Relaxed structures: I4/mmm Sr2TiO4(001) on Ibam SiS2(110)

4 cells of Sr2TiO4(001) on 2 of SiS2(110), with [1-10] along [001]; the film is strained by +0.7% and +0.3% in the plane and −0.1% along its normal. The learned potential PET-MAD placed the film on the substrate, for up to three pairs of terminations. DFT then relaxed up to 6 Å on each side of the interface, with the rest of the substrate held and the rest of the film rigid, and the same atoms of each slab alone.

The interface (48 O, 32 S, 16 Si, 24 Sr and 12 Ti atoms), relaxed in r2SCAN+rVV10:
132
Lattice="5.5245 0 0 0 11.0119 0 0 0 50.4" pbc="T T F"
S 5.522 2.63 6.915
S 2.76 8.136 6.915
S 2.758 4.526 8.148
S 5.52 10.031 8.148
Si 1.377 2.942 8.511
Si 4.142 2.942 8.51
Si 1.38 8.448 8.51
Si 4.139 8.447 8.511
S 2.76 1.352 8.849
S 5.523 6.858 8.849
S 5.521 3.262 10.103
S 2.759 8.768 10.103
S 2.762 5.273 11.788
S 0 10.779 11.788
S 2.762 1.712 12.931
S 0 7.218 12.931
Si 1.381 0.148 13.366
Si 4.143 0.148 13.366
Si 1.381 5.654 13.366
Si 4.143 5.654 13.366
S 0 4.09 13.8
S 2.762 9.596 13.8
S 0 0.529 14.944
S 2.762 6.035 14.944
S 2.762 2.446 16.598
S 0 7.952 16.598
S 0 4.391 17.741
S 2.762 9.897 17.741
Si 1.381 2.827 18.176
Si 4.143 2.827 18.176
Si 1.381 8.333 18.176
Si 4.143 8.333 18.176
S 0 1.263 18.611
S 2.762 6.769 18.611
S 2.761 3.204 19.758
S 0 8.711 19.758
S 5.456 5.108 21.372
S 2.73 10.606 21.369
S 5.461 1.534 22.585
S 2.724 7.043 22.604
Si 1.347 10.994 22.949
Si 4.076 5.426 22.971
Si 1.312 5.489 22.955
Si 4.109 10.934 22.967
S 2.661 3.889 23.398
S 5.522 9.398 23.403
S 2.725 0.304 24.54
S 5.457 5.805 24.546
O 1.257 1.584 27.024
O 4.033 4.279 27.035
O 1.373 7.092 27.024
O 4.118 9.785 27.035
Sr 4.101 1.596 27.207
Sr 1.336 4.287 27.186
Sr 4.047 7.102 27.204
Sr 1.291 9.796 27.184
O 2.693 0.183 28.942
O 5.457 5.69 28.94
O 5.455 0.183 28.979
Ti 1.314 1.559 28.966
O 2.692 2.928 28.984
O 5.457 2.941 28.989
Ti 4.077 4.32 28.962
O 2.695 5.688 28.979
Ti 1.312 7.065 28.964
O 2.696 8.447 28.99
O 5.46 8.435 28.983
Ti 4.074 9.825 28.963
Sr 4.076 1.559 30.81
Sr 1.313 4.317 30.808
Sr 4.075 7.065 30.81
Sr 1.312 9.821 30.808
O 1.316 1.544 30.966
O 4.078 4.324 30.968
O 1.31 7.05 30.965
O 4.074 9.83 30.968
O 4.075 1.557 33.262
O 1.313 4.31 33.262
O 4.075 7.063 33.262
O 1.313 9.816 33.262
Sr 1.313 1.561 33.423
Sr 4.076 4.314 33.423
Sr 1.313 7.067 33.423
Sr 4.076 9.82 33.423
O 2.694 0.182 35.249
O 5.456 0.182 35.248
Ti 4.076 1.559 35.248
O 2.694 2.935 35.248
O 5.456 2.935 35.249
Ti 1.313 4.312 35.248
O 2.694 5.688 35.249
O 5.456 5.688 35.248
Ti 4.076 7.065 35.248
O 2.694 8.441 35.248
O 5.456 8.441 35.249
Ti 1.313 9.818 35.248
Sr 1.314 1.56 37.073
Sr 4.076 4.313 37.073
Sr 1.314 7.066 37.073
Sr 4.076 9.819 37.073
O 4.075 1.559 37.235
O 1.313 4.312 37.235
O 4.075 7.065 37.235
O 1.313 9.818 37.235
O 1.307 1.554 39.54
O 4.069 4.307 39.54
O 1.307 7.06 39.54
O 4.069 9.813 39.54
Sr 4.079 1.565 39.698
Sr 1.317 4.317 39.698
Sr 4.079 7.07 39.698
Sr 1.317 9.823 39.698
O 2.691 0.181 41.535
O 5.453 0.18 41.535
Ti 1.319 1.563 41.548
O 2.691 2.933 41.535
O 5.453 2.934 41.535
Ti 4.081 4.316 41.548
O 2.691 5.687 41.535
O 5.453 5.686 41.535
Ti 1.319 7.069 41.548
O 2.691 8.439 41.535
O 5.453 8.44 41.535
Ti 4.081 9.822 41.548
Sr 4.085 1.566 43.312
Sr 1.323 4.319 43.312
Sr 4.085 7.072 43.312
Sr 1.323 9.825 43.312
O 1.304 1.553 43.482
O 4.066 4.306 43.482
O 1.304 7.059 43.482
O 4.066 9.812 43.482

The strained slab of I4/mmm Sr2TiO4(001) alone (48 O, 24 Sr and 12 Ti atoms), relaxed in r2SCAN+rVV10:
84
Lattice="5.5245 0 0 0 11.0119 0 0 0 30.24" pbc="T T F"
O 1.315 1.553 6.894
O 4.074 4.305 6.894
O 1.314 7.057 6.893
O 4.076 9.812 6.893
Sr 4.07 1.558 7.068
Sr 1.311 4.312 7.067
Sr 4.071 7.064 7.068
Sr 1.31 9.818 7.068
O 2.694 0.178 8.841
O 5.455 0.178 8.84
Ti 1.31 1.558 8.831
O 2.693 2.931 8.842
O 5.456 2.931 8.84
Ti 4.073 4.311 8.831
O 2.694 5.684 8.842
O 5.455 5.684 8.84
Ti 1.31 7.064 8.831
O 2.693 8.437 8.841
O 5.456 8.437 8.84
Ti 4.073 9.817 8.831
Sr 4.073 1.558 10.681
Sr 1.31 4.311 10.681
Sr 4.074 7.064 10.681
Sr 1.311 9.818 10.681
O 1.313 1.552 10.834
O 4.076 4.307 10.834
O 1.313 7.059 10.834
O 4.075 9.812 10.834
O 4.074 1.554 13.134
O 1.312 4.306 13.134
O 4.074 7.059 13.134
O 1.312 9.812 13.134
Sr 1.313 1.558 13.295
Sr 4.075 4.31 13.295
Sr 1.313 7.063 13.295
Sr 4.075 9.816 13.295
O 2.693 0.179 15.121
O 5.455 0.178 15.12
Ti 4.075 1.556 15.12
O 2.693 2.931 15.12
O 5.455 2.931 15.121
Ti 1.313 4.309 15.12
O 2.693 5.684 15.121
O 5.455 5.684 15.12
Ti 4.075 7.062 15.12
O 2.693 8.437 15.12
O 5.455 8.437 15.121
Ti 1.313 9.815 15.12
Sr 1.313 1.557 16.945
Sr 4.075 4.31 16.945
Sr 1.313 7.063 16.945
Sr 4.075 9.816 16.945
O 4.074 1.556 17.107
O 1.312 4.309 17.107
O 4.074 7.062 17.107
O 1.312 9.815 17.107
O 1.306 1.55 19.412
O 4.068 4.303 19.412
O 1.306 7.056 19.412
O 4.068 9.809 19.412
Sr 4.079 1.561 19.57
Sr 1.316 4.314 19.57
Sr 4.079 7.067 19.57
Sr 1.316 9.82 19.57
O 2.69 0.178 21.407
O 5.452 0.176 21.407
Ti 1.318 1.56 21.421
O 2.69 2.929 21.407
O 5.453 2.931 21.407
Ti 4.08 4.313 21.421
O 2.69 5.684 21.407
O 5.452 5.682 21.407
Ti 1.318 7.066 21.421
O 2.69 8.435 21.407
O 5.453 8.437 21.407
Ti 4.08 9.819 21.421
Sr 4.084 1.562 23.184
Sr 1.322 4.315 23.184
Sr 4.084 7.068 23.184
Sr 1.322 9.821 23.184
O 1.303 1.55 23.354
O 4.066 4.302 23.354
O 1.303 7.055 23.354
O 4.066 9.808 23.354
